Relaxed surfaces of PdB2SiO6 (I-42d)

Miller indices refer to the conventional cell with roughly a = 11.8 Å, c = 5.8 Å. A slab's termination, or an adsorbate's site, needn't be the most stable one. Unless it was free, the lattice is the bulk crystal's, which may come from another functional.

A (110) slab (16 B, 48 O, 8 Pd and 8 Si atoms), relaxed in r2SCAN+rVV10:
80
Lattice="5.9112 0 0 2.9556 8.5002 0 0 0 31.269" pbc="T T F"
O 6.785 4.394 7.093
B 6.891 3.273 7.753
O 5.973 2.241 7.858
O 4.902 6.424 7.977
Pd 6.697 5.81 8.497
O 2.166 2.968 8.58
B 3.087 3.934 8.983
O 2.721 5.245 9.028
O 2.879 7.817 9.134
Si 5.139 2.172 9.221
Si 3.854 6.524 9.162
O 4.104 0.921 9.404
O 4.313 3.555 9.39
Pd 2.19 1.41 9.961
O 6.679 7.156 10.04
B 7.708 8.149 9.993
O 6.205 1.982 10.471
O 4.52 6.328 10.631
B 5.627 7.109 11.035
O 2.231 0.01 11.396
O 8.158 8.487 11.381
B 5.613 1.369 11.728
O 4.507 2.184 12.106
O 6.22 6.51 12.294
B 1.762 0.323 12.779
O 0.734 1.359 12.752
Pd 8.124 7.055 12.808
O 4.33 4.952 13.412
O 4.112 7.572 13.358
Si 3.685 2.053 13.47
O 2.85 0.702 13.618
Si 5.165 6.306 13.552
O 2.634 3.321 13.662
Pd 6.643 2.81 14.208
B 3.238 4.576 14.244
O 2.207 5.603 14.265
O 4.741 2.269 14.727
O 5.99 6.443 14.913
B 7.091 5.629 15.296
O 6.65 4.239 15.634
O 3.694 4.261 15.635
B 4.136 2.871 15.973
O 3.034 2.057 16.356
O 7.697 6.232 16.542
O 5.163 2.898 17.004
B 6.194 3.924 17.025
Pd 3.688 5.691 17.061
O 5.589 5.179 17.607
Si 2.21 2.194 17.717
O 5.806 7.798 17.651
Si 6.64 6.447 17.799
O 1.156 0.928 17.911
O 1.374 3.548 17.857
Pd 5.169 1.445 18.461
O 3.69 7.141 18.517
B 4.718 8.177 18.49
O 3.265 1.99 18.975
O 7.463 6.317 19.163
B 2.658 7.131 19.541
O 5.203 0.013 19.888
O 5.186 8.49 19.874
B 2.671 1.391 20.234
O 1.564 2.172 20.639
O 3.249 6.518 20.798
O 3.723 1.344 21.229
B 4.753 0.351 21.276
Pd 5.146 7.09 21.308
O 7.269 4.945 21.879
O 7.06 7.579 21.865
Si 8.094 6.329 22.048
O 5.834 0.684 22.135
Si 0.898 1.976 22.107
O 5.677 3.256 22.241
B 6.043 4.566 22.286
O 5.122 5.533 22.689
Pd 3.742 2.69 22.772
O 1.946 2.076 23.292
O 3.017 6.259 23.411
B 3.936 5.227 23.516
O 3.83 4.107 24.176

A (110) slab (16 B, 48 O, 8 Pd and 8 Si atoms), relaxed in r2SCAN+rVV10 with the first 40 atoms held:
80
Lattice="5.9112 0 0 2.9556 8.5002 0 0 0 30.8993" pbc="T T F"
B 5.622 7.115 11.39
O 2.217 0.006 11.715
O 8.128 8.495 11.727
B 5.622 1.385 12.052
O 4.525 2.208 12.433
O 6.226 6.524 12.64
B 1.767 0.331 13.106
O 0.739 1.361 13.082
Pd 8.128 7.066 13.155
O 4.119 7.582 13.697
Si 3.695 2.068 13.789
O 4.342 4.962 13.763
O 2.864 0.712 13.929
Si 5.172 6.318 13.903
O 2.641 3.331 13.995
Pd 6.65 2.816 14.537
B 3.245 4.581 14.586
O 2.217 5.612 14.61
O 4.748 2.274 15.052
O 6.003 6.458 15.259
B 7.099 5.635 15.64
O 6.65 4.244 15.965
O 3.695 4.256 15.977
B 4.144 2.865 16.302
O 3.047 2.042 16.683
O 7.704 6.227 16.89
O 5.172 2.889 17.332
B 6.201 3.919 17.356
Pd 3.695 5.684 17.405
O 5.597 5.169 17.947
Si 2.217 2.182 18.039
O 5.82 7.788 18.013
O 1.163 0.919 18.245
O 1.386 3.538 18.179
Si 6.65 6.433 18.153
Pd 5.172 1.434 18.787
B 4.723 8.169 18.836
O 3.695 7.139 18.86
O 3.27 1.976 19.303
O 7.48 6.292 19.509
O 3.751 4.149 7.41
O 6.19 4.415 7.415
B 4.84 4.87 7.606
B 6.656 3.19 7.983
O 5.782 2.167 8.128
O 4.761 6.144 8.225
O 1.977 3.025 8.542
B 3.115 3.921 8.73
Pd 6.721 5.846 8.89
O 2.67 5.187 9.356
O 2.904 7.782 9.475
Si 5.014 2.128 9.565
Si 3.727 6.42 9.565
O 4.082 0.815 9.689
O 4.088 3.42 9.658
Pd 2.124 1.389 10.19
O 6.723 7.127 10.434
B 7.706 8.154 10.358
O 6.136 1.994 10.755
O 4.581 6.271 10.897
B 2.67 7.103 19.92
O 2.219 0.002 20.209
O 5.205 0.004 20.218
B 2.663 1.375 20.554
O 1.572 2.174 20.969
O 3.259 6.515 21.151
B 4.752 0.288 21.625
O 3.73 1.327 21.555
Pd 5.168 7.043 21.606
O 7.376 4.867 22.244
O 7.08 7.525 22.153
Si 0.871 1.967 22.417
O 5.831 0.67 22.472
B 6.071 4.583 22.532
Si 2.259 6.283 22.5
O 5.692 3.231 22.613
O 5.1 5.471 22.73
Pd 3.71 2.708 23.038
O 1.982 2.079 23.579
O 2.94 6.388 23.901
